Relaxed structures: Fm-3m Au(100) on R-3m Ba2NF(10-14)

4 cells of Au(100) on 1 of Ba2NF(10-14), with [001] along [1-210]; the film is strained by −2.5% and −3.3% in the plane and +4.5% along its normal. The learned potential PET-MAD placed the film on the substrate, for up to three pairs of terminations. DFT then relaxed up to 6 Å on each side of the interface, with the rest of the substrate held and the rest of the film rigid, and the same atoms of each slab alone.

The interface (Au24Ba16F8N8), relaxed in r2SCAN+rVV10:
56
Lattice="3.9768 0 0 0 8.0153 0 0 0 48" pbc="T T F"
Ba 0.005 0.511 7.126
F 2.002 6.34 7.314
Ba 3.97 4.147 7.352
N 1.993 2.205 7.474
F 0.005 0.23 9.921
Ba 1.984 2.364 10.016
N 0 4.272 10.036
Ba 1.987 6.12 10.14
Ba 0 4.276 12.839
F 1.988 2.158 12.919
N 1.988 6.165 12.919
Ba 0 0.039 13
N 0 0.123 15.742
F 0 4.131 15.742
Ba 1.988 6.249 15.662
Ba 1.988 2.012 15.823
Ba 0 0.207 18.485
N 1.988 2.096 18.565
Ba 0 3.985 18.645
F 1.988 6.104 18.565
Ba 1.988 2.18 21.308
F 0 0.061 21.388
N 0 4.069 21.388
Ba 1.988 5.958 21.468
Ba 3.976 4.12 24.094
N 1.989 6.024 24.225
F 1.989 1.986 24.331
Ba 3.974 7.881 24.39
F 3.972 3.79 26.702
Ba 1.987 5.934 27.038
N 3.964 7.939 27
Ba 1.988 1.865 27.172
Au 3.969 7.88 29.178
Au 3.913 3.862 30.12
Au 1.93 5.888 30.206
Au 1.927 1.846 30.271
Au 3.912 5.9 32.239
Au 1.92 7.86 32.176
Au 3.911 1.829 32.284
Au 1.923 3.875 32.325
Au 1.919 5.891 34.441
Au 3.906 7.867 34.427
Au 1.918 1.836 34.45
Au 3.908 3.869 34.461
Au 3.906 1.858 36.613
Au 1.918 3.862 36.613
Au 3.906 5.866 36.613
Au 1.918 7.87 36.613
Au 1.914 1.852 38.775
Au 3.902 3.856 38.775
Au 1.914 5.86 38.775
Au 3.902 7.864 38.775
Au 3.903 1.853 40.932
Au 1.915 3.857 40.932
Au 3.903 5.86 40.932
Au 1.915 7.864 40.932

The strained slab of Fm-3m Au(100) alone (Au24), relaxed in r2SCAN+rVV10:
24
Lattice="3.9768 0 0 0 8.0153 0 0 0 24" pbc="T T F"
Au 1.922 1.859 6.633
Au 3.911 3.863 6.633
Au 1.922 5.866 6.633
Au 3.911 7.87 6.633
Au 3.908 1.86 8.757
Au 1.92 3.864 8.758
Au 3.908 5.868 8.758
Au 1.92 7.872 8.758
Au 1.918 1.859 10.923
Au 3.907 3.862 10.923
Au 1.918 5.866 10.923
Au 3.907 7.87 10.923
Au 3.906 1.857 13.07
Au 1.918 3.861 13.07
Au 3.906 5.864 13.07
Au 1.918 7.868 13.07
Au 1.913 1.851 15.232
Au 3.902 3.855 15.232
Au 1.913 5.859 15.232
Au 3.902 7.863 15.232
Au 3.903 1.852 17.389
Au 1.914 3.855 17.389
Au 3.903 5.859 17.389
Au 1.914 7.863 17.389
